Relaxed structures: I41/amd WB(001) on P63/mmc Mg(10-10)

5 cells of WB(001) on 3 of Mg(10-10), with [010] along [1-210]; the film is strained by +0.6% and +0.6% in the plane and −0.3% along its normal. The learned potential PET-MAD placed the film on the substrate, for up to three pairs of terminations. DFT then relaxed up to 6 Å on each side of the interface, with the rest of the substrate held and the rest of the film rigid, and the same atoms of each slab alone.

The interface (30 B, 30 Mg and 30 W atoms), relaxed in r2SCAN+rVV10:
90
Lattice="3.1418 0 0 0 15.7095 0 0 0 38.4" pbc="T T F"
Mg 3.138 3.925 6.94
Mg 3.138 9.161 6.94
Mg 3.138 14.398 6.94
Mg 1.567 1.307 7.704
Mg 1.567 6.543 7.704
Mg 1.567 11.78 7.704
Mg 1.568 3.927 9.63
Mg 1.568 9.163 9.63
Mg 1.568 14.399 9.63
Mg 3.14 1.31 10.482
Mg 3.14 6.546 10.482
Mg 3.14 11.783 10.482
Mg 0 3.927 12.336
Mg 0 9.164 12.336
Mg 0 14.4 12.336
Mg 1.571 1.309 13.243
Mg 1.571 6.546 13.243
Mg 1.571 11.782 13.243
Mg 1.573 14.401 15.055
Mg 1.575 3.919 15.206
Mg 1.575 9.174 15.204
Mg 0.004 1.304 15.858
Mg 0.004 6.548 15.866
Mg 0.004 11.786 15.856
Mg 3.141 14.391 17.727
Mg 0.009 3.764 18.134
Mg 0.01 9.294 18.139
Mg 1.58 1.213 18.394
Mg 1.576 6.526 18.394
Mg 1.58 11.853 18.393
B 1.588 3.389 20.222
B 1.588 9.645 20.223
B 1.589 0.228 20.446
B 1.589 12.805 20.454
B 1.589 6.517 20.568
W 0.017 1.827 20.735
W 0.018 4.959 20.732
W 0.018 8.076 20.731
W 0.017 11.207 20.733
W 0.019 14.371 20.68
W 1.589 3.383 22.588
W 1.589 9.652 22.587
W 1.589 0.218 22.654
W 1.589 6.517 22.713
W 1.589 12.815 22.657
B 0.018 1.804 23.252
B 0.018 4.938 23.277
B 0.018 8.096 23.277
B 0.018 11.229 23.252
B 0.018 14.372 23.275
B 0.018 3.372 24.308
B 0.018 9.661 24.308
B 0.018 0.232 24.356
B 0.018 6.517 24.396
B 0.018 12.802 24.358
W 1.589 1.818 25.042
W 1.589 11.214 25.043
W 1.589 4.915 25.058
W 1.589 8.119 25.058
W 1.589 14.372 25.06
W 0.018 0.233 26.81
W 0.018 3.375 26.81
W 0.018 6.517 26.81
W 0.018 9.659 26.81
W 0.018 12.801 26.81
B 1.589 1.804 27.5
B 1.589 4.946 27.5
B 1.589 8.088 27.5
B 1.589 11.23 27.5
B 1.589 14.372 27.5
B 0.018 1.804 28.586
B 0.018 4.946 28.586
B 0.018 8.088 28.586
B 0.018 11.23 28.586
B 0.018 14.372 28.586
W 1.591 0.232 29.215
W 1.591 3.374 29.215
W 1.591 6.516 29.215
W 1.591 9.658 29.215
W 1.591 12.8 29.215
W 0.018 1.802 31.027
W 0.018 4.944 31.027
W 0.018 8.086 31.027
W 0.018 11.227 31.027
W 0.018 14.369 31.027
B 1.59 0.233 31.512
B 1.59 3.374 31.512
B 1.59 6.516 31.512
B 1.59 9.658 31.512
B 1.59 12.8 31.512

The strained slab of I41/amd WB(001) alone (30 B and 30 W atoms), relaxed in r2SCAN+rVV10:
60
Lattice="3.1418 0 0 0 15.7095 0 0 0 25.6" pbc="T T F"
B 1.593 0.236 7.238
B 1.593 3.378 7.238
B 1.593 6.52 7.238
B 1.593 9.662 7.238
B 1.593 12.803 7.238
W 0.022 1.807 7.688
W 0.022 4.949 7.688
W 0.022 8.091 7.688
W 0.022 11.232 7.688
W 0.022 14.374 7.688
W 1.593 0.236 9.51
W 1.593 3.378 9.51
W 1.593 6.52 9.51
W 1.593 9.661 9.51
W 1.593 12.803 9.51
B 0.022 1.807 10.162
B 0.022 4.949 10.162
B 0.022 8.09 10.162
B 0.022 11.232 10.162
B 0.022 14.374 10.162
B 0.022 0.236 11.229
B 0.022 3.377 11.229
B 0.022 6.519 11.229
B 0.022 9.661 11.229
B 0.022 12.803 11.229
W 1.593 1.807 11.914
W 1.593 4.948 11.914
W 1.593 8.09 11.914
W 1.593 11.232 11.914
W 1.593 14.374 11.914
W 0.022 0.236 13.681
W 0.022 3.378 13.681
W 0.022 6.52 13.681
W 0.022 9.662 13.681
W 0.022 12.803 13.681
B 1.594 1.807 14.371
B 1.594 4.949 14.371
B 1.594 8.091 14.371
B 1.594 11.233 14.371
B 1.594 14.374 14.371
B 0.022 1.806 15.457
B 0.022 4.948 15.457
B 0.022 8.09 15.457
B 0.022 11.232 15.457
B 0.022 14.374 15.457
W 1.595 0.235 16.086
W 1.595 3.377 16.086
W 1.595 6.519 16.086
W 1.595 9.661 16.086
W 1.595 12.802 16.086
W 0.023 1.804 17.898
W 0.023 4.946 17.898
W 0.023 8.088 17.898
W 0.023 11.23 17.898
W 0.023 14.372 17.898
B 1.595 0.235 18.383
B 1.595 3.377 18.383
B 1.595 6.519 18.383
B 1.595 9.661 18.383
B 1.595 12.803 18.383
